Relaxed surfaces of Fe3Ni2 (R-3m)

Miller indices refer to the conventional cell with roughly a = 4.0 Å, c = 12.3 Å. A slab's termination, or an adsorbate's site, needn't be the most stable one. Unless it was free, the lattice is the bulk crystal's, which may come from another functional.

A (01-15) slab (18 Fe and 12 Ni atoms, net moment 62.2 μB), relaxed in r2SCAN:
30
Lattice="4.013 0 0 2.0065 7.0963 0 0 0 24.2771" pbc="T T F"
Fe 2.007 1.422 7.015
Fe 2.007 4.181 7.131
Fe 4.013 5.684 7.057
Ni 4.013 0.005 7.239
Ni 4.013 2.791 7.233
Fe 2.007 2.815 9.099
Fe 2.007 5.672 9.106
Ni 4.013 7.082 9.054
Fe 4.013 1.421 9.151
Ni 4.013 4.344 9.168
Fe 4.013 2.851 11.118
Ni 2.007 4.234 11.077
Fe 2.007 7.078 11.125
Ni 2.007 1.441 11.186
Fe 4.013 5.706 11.157
Ni 4.013 1.414 13.091
Fe 4.013 4.245 13.12
Fe 2.007 0.004 13.159
Fe 2.007 2.873 13.152
Ni 2.007 5.717 13.2
Fe 2.007 1.434 15.126
Ni 4.013 5.607 15.109
Fe 4.013 0.04 15.178
Ni 4.013 2.869 15.223
Fe 2.007 4.279 15.171
Ni 2.007 0.063 17.044
Ni 2.007 2.849 17.038
Fe 2.007 5.77 17.146
Fe 4.013 4.267 17.22
Fe 4.013 1.432 17.262

A (11-20) slab (18 Fe and 12 Ni atoms, net moment 62.3 μB), relaxed in r2SCAN:
30
Lattice="4.709 0 0 1.2891 6.0513 0 0 0 24.1726" pbc="T T F"
Fe 0 0 6.982
Fe 2.151 1.25 7.058
Fe 3.847 4.801 7.058
Ni 4.291 2.369 7.193
Ni 1.707 3.682 7.193
Ni 3.481 0.617 9.036
Ni 2.517 5.434 9.036
Fe 0.897 1.804 9.086
Fe 2.999 3.026 9.071
Fe 5.101 4.248 9.086
Fe 0 0 11.073
Fe 2.13 1.194 11.084
Ni 4.233 2.396 11.084
Ni 1.765 3.655 11.084
Fe 3.868 4.857 11.084
Ni 3.475 0.629 13.089
Fe 0.869 1.832 13.088
Fe 2.999 3.026 13.1
Fe 5.129 4.22 13.088
Ni 2.523 5.422 13.089
Fe 0 0 15.102
Fe 2.102 1.222 15.086
Ni 4.227 2.409 15.136
Ni 1.771 3.643 15.136
Fe 3.896 4.829 15.086
Ni 3.417 0.657 16.98
Ni 2.581 5.395 16.98
Fe 0.848 1.776 17.115
Fe 5.151 4.275 17.115
Fe 2.999 3.026 17.191

A (0001) slab (9 Fe and 6 Ni atoms, net moment 31.8 μB), relaxed in r2SCAN:
15
Lattice="4.013 0 0 -2.0065 3.4754 0 0 0 25.6711" pbc="T T F"
Fe 0 0 7.23
Ni 2.007 1.158 8.036
Fe 0 2.317 8.545
Ni 0 0 9.536
Fe 2.007 1.158 10.419
Fe 0 2.317 11.136
Ni 0 0 12.089
Fe 2.007 1.158 12.836
Ni 0 2.317 13.582
Fe 0 0 14.535
Fe 2.007 1.158 15.252
Ni 0 2.317 16.135
Fe 0 0 17.126
Ni 2.007 1.158 17.635
Fe 0 2.317 18.441

A (01-12) slab (12 Fe and 8 Ni atoms, net moment 41.5 μB), relaxed in r2SCAN:
20
Lattice="4.013 0 0 0 4.709 0 0 0 25.6118" pbc="T T F"
Fe 0 3.734 7.186
Ni 2.007 2.524 7.853
Fe 0 1.285 8.194
Ni 2.007 0.04 8.76
Fe 0 3.395 9.492
Fe 2.007 2.107 10.14
Ni 0 0.8 10.639
Fe 2.007 4.261 11.228
Ni 0 3.036 11.962
Fe 2.007 1.691 12.519
Fe 0 0.467 13.092
Ni 2.007 3.831 13.65
Fe 0 2.605 14.383
Ni 2.007 1.357 14.973
Fe 0 0.05 15.472
Fe 2.007 3.472 16.12
Ni 0 2.118 16.851
Fe 2.007 0.873 17.417
Ni 0 4.343 17.759
Fe 2.007 3.133 18.426

A (01-18) slab (24 Fe and 16 Ni atoms, net moment 83.7 μB), relaxed in r2SCAN:
40
Lattice="4.013 0 0 0 10.134 0 0 0 25.154" pbc="T T F"
Fe 0 1.098 7.19
Ni 2.007 2.429 7.57
Fe 0 3.864 7.597
Ni 2.007 5.127 8.061
Fe 0 6.506 8.228
Fe 2.007 7.952 8.412
Ni 0 9.358 8.831
Fe 2.007 0.552 8.973
Ni 0 2.001 9.304
Fe 2.007 3.406 9.694
Fe 0 4.767 9.892
Ni 2.007 6.234 10.264
Fe 0 7.541 10.43
Ni 2.007 8.907 10.662
Fe 0 0.199 11.04
Fe 2.007 1.555 11.265
Ni 0 3 11.657
Fe 2.007 4.399 11.899
Ni 0 5.764 12.112
Fe 2.007 7.182 12.479
Fe 0 8.527 12.675
Ni 2.007 9.945 13.042
Fe 0 1.176 13.255
Ni 2.007 2.575 13.497
Fe 0 4.019 13.889
Fe 2.007 5.375 14.114
Ni 0 6.801 14.492
Fe 2.007 8.168 14.724
Ni 0 9.475 14.89
Fe 2.007 0.808 15.262
Fe 0 2.169 15.46
Ni 2.007 3.573 15.85
Fe 0 5.022 16.181
Ni 2.007 6.351 16.323
Fe 0 7.756 16.742
Fe 2.007 9.202 16.926
Ni 0 0.447 17.093
Fe 2.007 1.71 17.557
Ni 0 3.146 17.584
Fe 2.007 4.477 17.964

A (12-35) slab (27 Fe and 18 Ni atoms, net moment 94 μB), relaxed in r2SCAN:
45
Lattice="4.709 0 0 1.71 10.4789 0 0 0 23.4663" pbc="T T F"
Fe 2.064 3.351 7.147
Fe 4.597 7.529 7.079
Fe 0.707 1.22 7.154
Ni 3.309 5.442 7.25
Ni 5.885 9.589 7.322
Fe 2.98 1.001 8.137
Fe 2.091 7.321 8.137
Ni 4.245 3.084 8.2
Fe 5.517 5.192 8.17
Ni 3.45 9.368 8.258
Fe 0.408 0.668 9.407
Ni 1.783 2.732 9.419
Fe 2.981 4.863 9.406
Ni 4.21 7.016 9.365
Fe 5.56 9.034 9.497
Ni 2.538 0.368 10.539
Fe 5.129 4.537 10.533
Ni 1.761 6.634 10.544
Fe 3.894 2.436 10.565
Fe 3.002 8.741 10.593
Fe 1.289 2.095 11.733
Ni 2.538 4.189 11.684
Fe 3.874 6.298 11.689
Ni 0.041 0.001 11.783
Fe 5.123 8.371 11.777
Fe 3.393 1.754 12.901
Ni 4.75 3.822 12.928
Fe 1.287 5.927 12.874
Ni 2.528 8.035 12.922
Fe 3.868 10.132 12.933
Ni 0.795 1.457 14.047
Fe 3.437 5.635 13.969
Fe 2.17 3.521 14.059
Ni 4.787 7.653 14.102
Fe 6.016 9.806 14.06
Ni 5.547 5.301 15.209
Ni 3.042 1.106 15.267
Fe 4.308 3.189 15.33
Fe 2.197 7.348 15.329
Fe 3.48 9.476 15.296
Ni 3.112 5.08 16.145
Ni 5.688 9.226 16.216
Fe 0.515 0.839 16.319
Fe 1.871 2.97 16.312
Fe 4.4 7.139 16.387
